Relaxed structures from a DFT study of CO2 adsorbed on bare CoSi2(111), ending in a Si-Co-Si trilayer

They can include metastable forms and reference structures, such as a clean host or a free molecule. Learned potentials proposed many of the starting structures, and made any amorphous part.

A slab (CCo27O2Si54), relaxed in r2SCAN+rVV10 with the first 27 atoms held:
84
Lattice="11.2586 0 0 -5.6293 9.7502 0 0 0 25" pbc="T T F"
Si 0 0 5
Si 3.753 0 5
Si 7.506 0 5
Si -1.876 3.25 5
Si 1.876 3.25 5
Si 5.629 3.25 5
Si -3.753 6.5 5
Si 0 6.5 5
Si 3.753 6.5 5
Co 0 2.167 5.766
Co 3.753 2.167 5.766
Co 7.506 2.167 5.766
Co -1.876 5.417 5.766
Co 1.876 5.417 5.766
Co 5.629 5.417 5.766
Co -3.753 8.667 5.766
Co 0 8.667 5.766
Co 3.753 8.667 5.766
Si 1.876 1.083 6.532
Si 5.629 1.083 6.532
Si 9.382 1.083 6.532
Si 0 4.333 6.532
Si 3.753 4.333 6.532
Si 7.506 4.333 6.532
Si -1.876 7.583 6.532
Si 1.876 7.583 6.532
Si 5.629 7.583 6.532
Si 0.006 2.163 8.042
Si 3.758 2.163 8.041
Si 7.511 2.163 8.042
Si -1.871 5.414 8.042
Si 1.882 5.413 8.042
Si 5.635 5.414 8.041
Si -3.748 8.663 8.041
Si 0.005 8.664 8.042
Si 3.759 8.663 8.042
Co 1.882 1.079 8.845
Co 5.634 1.08 8.844
Co 9.388 1.08 8.844
Co 0.005 4.33 8.844
Co 3.758 4.33 8.844
Co 7.511 4.33 8.844
Co -1.872 7.581 8.843
Co 1.882 7.58 8.844
Co 5.635 7.58 8.845
Si -1.872 3.247 9.634
Si 1.882 3.246 9.634
Si 5.634 3.247 9.636
Si -3.748 6.497 9.637
Si 0.005 6.497 9.632
Si 3.759 6.497 9.635
Si -5.624 9.747 9.637
Si -1.871 9.747 9.637
Si 1.881 9.747 9.633
Si 1.888 1.075 11.14
Si 5.64 1.077 11.139
Si 9.394 1.076 11.14
Si 0.011 4.326 11.14
Si 3.765 4.326 11.139
Si 7.516 4.327 11.139
Si -1.866 7.577 11.137
Si 1.888 7.577 11.139
Si 5.642 7.578 11.14
Co -1.867 3.244 11.928
Co 1.886 3.243 11.929
Co 5.639 3.244 11.931
Co -3.743 6.494 11.934
Co 0.009 6.495 11.927
Co 3.764 6.495 11.93
Co -5.62 9.744 11.933
Co -1.866 9.744 11.933
Co 1.886 9.745 11.928
Si 0.006 2.164 12.59
Si 3.76 2.162 12.589
Si 7.513 2.163 12.587
Si -1.869 5.412 12.586
Si 1.884 5.412 12.577
Si 5.636 5.412 12.59
Si -3.746 8.663 12.591
Si 0.008 8.663 12.585
Si 3.758 8.663 12.59
O -0.146 5.268 15.781
C 0.425 6.279 15.764
O 0.996 7.29 15.756

A slab (CCo27O2Si54), relaxed in rev-vdW-DF2 with the first 27 atoms held:
84
Lattice="11.3464 0 0 -5.6732 9.8263 0 0 0 25.195" pbc="T T F"
Si 0 0 5.039
Si 3.782 0 5.039
Si 7.564 0 5.039
Si -1.891 3.275 5.039
Si 1.891 3.275 5.039
Si 5.673 3.275 5.039
Si -3.782 6.551 5.039
Si 0 6.551 5.039
Si 3.782 6.551 5.039
Co 0 2.184 5.811
Co 3.782 2.184 5.811
Co 7.565 2.184 5.811
Co -1.891 5.459 5.811
Co 1.891 5.459 5.811
Co 5.673 5.459 5.811
Co -3.782 8.735 5.811
Co 0 8.735 5.811
Co 3.782 8.735 5.811
Si 1.891 1.091 6.583
Si 5.673 1.091 6.583
Si 9.455 1.091 6.583
Si 0 4.367 6.583
Si 3.782 4.367 6.583
Si 7.564 4.367 6.583
Si -1.891 7.642 6.583
Si 1.891 7.642 6.583
Si 5.673 7.642 6.583
Si 0.003 2.167 8.107
Si 3.79 2.172 8.104
Si 7.564 2.172 8.104
Si -1.897 5.465 8.114
Si 1.904 5.465 8.114
Si 5.677 5.474 8.103
Si -3.782 8.735 8.098
Si 0.003 8.735 8.105
Si 3.789 8.735 8.098
Co 1.898 1.08 8.917
Co 5.678 1.085 8.921
Co 9.457 1.08 8.916
Co 0.004 4.361 8.906
Co 3.794 4.366 8.914
Co 7.562 4.366 8.913
Co -1.9 7.647 8.91
Co 1.909 7.647 8.911
Co 5.678 7.655 8.905
Si 1.9 3.271 9.661
Si 5.678 3.26 9.716
Si 9.455 3.271 9.663
Si -3.782 6.552 9.699
Si 0.005 6.556 9.661
Si 3.791 6.553 9.699
Si -5.668 9.825 9.733
Si -1.885 9.823 9.733
Si 1.896 9.823 9.733
Si 1.903 1.08 11.23
Si 5.682 1.089 11.228
Si 9.46 1.08 11.229
Si 0.01 4.382 11.225
Si 3.833 4.353 11.222
Si 7.533 4.353 11.22
Si -1.889 7.643 11.233
Si 1.903 7.644 11.235
Si 5.681 7.646 11.214
Co -1.893 3.296 11.96
Co 1.909 3.296 11.957
Co 5.681 3.261 12.043
Co -3.779 6.55 12.01
Co 3.792 6.549 12.009
Co 0.006 6.558 12.013
Co -5.666 9.817 12.05
Co -1.891 9.817 12.054
Co 1.905 9.818 12.053
Si 0.004 2.182 12.645
Si 3.778 2.179 12.716
Si 7.579 2.179 12.717
Si -1.962 5.449 12.73
Si 1.97 5.45 12.726
Si 5.678 5.462 12.714
Si -3.785 8.732 12.729
Si 3.793 8.732 12.727
Si 0.006 8.769 12.691
C 0.006 5.972 13.784
O -1.127 5.622 14.347
O 1.139 5.623 14.345

A slab (CCo27O2Si54), relaxed in vdW-DF2 with the first 27 atoms held:
84
Lattice="11.6053 0 0 -5.8027 10.0505 0 0 0 25.77" pbc="T T F"
Si 0 0 5.154
Si 3.869 0 5.154
Si 7.737 0 5.154
Si -1.934 3.35 5.154
Si 1.934 3.35 5.154
Si 5.802 3.35 5.154
Si -3.869 6.7 5.154
Si 0 6.7 5.154
Si 3.869 6.7 5.154
Co 0 2.234 5.944
Co 3.869 2.234 5.944
Co 7.737 2.234 5.944
Co -1.934 5.584 5.944
Co 1.934 5.584 5.944
Co 5.802 5.584 5.944
Co -3.869 8.934 5.944
Co 0 8.934 5.944
Co 3.869 8.934 5.944
Si 1.934 1.116 6.733
Si 5.802 1.116 6.733
Si 9.671 1.116 6.733
Si 0 4.466 6.733
Si 3.869 4.466 6.733
Si 7.737 4.466 6.733
Si -1.934 7.817 6.733
Si 1.934 7.817 6.733
Si 5.802 7.817 6.733
Si 0.005 2.216 8.288
Si 3.875 2.219 8.284
Si 7.742 2.22 8.283
Si -1.941 5.585 8.299
Si 1.951 5.585 8.3
Si 5.809 5.603 8.279
Si -3.871 8.934 8.276
Si 0.005 8.925 8.289
Si 3.882 8.935 8.277
Co 1.94 1.104 9.125
Co 5.809 1.105 9.127
Co 9.677 1.105 9.125
Co 0.005 4.456 9.113
Co 3.885 4.465 9.116
Co 7.732 4.464 9.115
Co -1.95 7.818 9.119
Co 1.961 7.819 9.12
Co 5.809 7.831 9.115
Si 1.945 3.348 9.901
Si 5.809 3.329 9.949
Si 9.671 3.347 9.906
Si 0.005 6.703 9.885
Si 3.882 6.699 9.945
Si 7.736 6.698 9.948
Si -5.797 10.048 9.981
Si -1.932 10.046 9.97
Si 1.945 10.047 9.97
Si 1.947 1.113 11.5
Si 5.816 1.107 11.494
Si 9.684 1.115 11.498
Si 3.94 4.439 11.474
Si 7.691 4.439 11.472
Si 0.014 4.484 11.5
Si -1.927 7.814 11.507
Si 1.952 7.816 11.509
Si 5.816 7.815 11.483
Co 1.96 3.38 12.247
Co 5.814 3.321 12.322
Co -1.937 3.381 12.254
Co -3.862 6.693 12.312
Co 0.011 6.711 12.287
Co 3.885 6.692 12.308
Co -5.792 10.04 12.345
Co -1.939 10.039 12.334
Co 1.961 10.041 12.334
Si 0.006 2.234 12.98
Si 3.863 2.227 13.042
Si 7.755 2.229 13.045
Si 5.81 5.572 13.04
Si 0.008 8.992 13.007
Si -2.035 5.558 13.074
Si 2.048 5.561 13.064
Si -3.873 8.932 13.056
Si 3.885 8.932 13.053
C 0.012 6.143 14.107
O -1.125 5.8 14.677
O 1.15 5.798 14.675
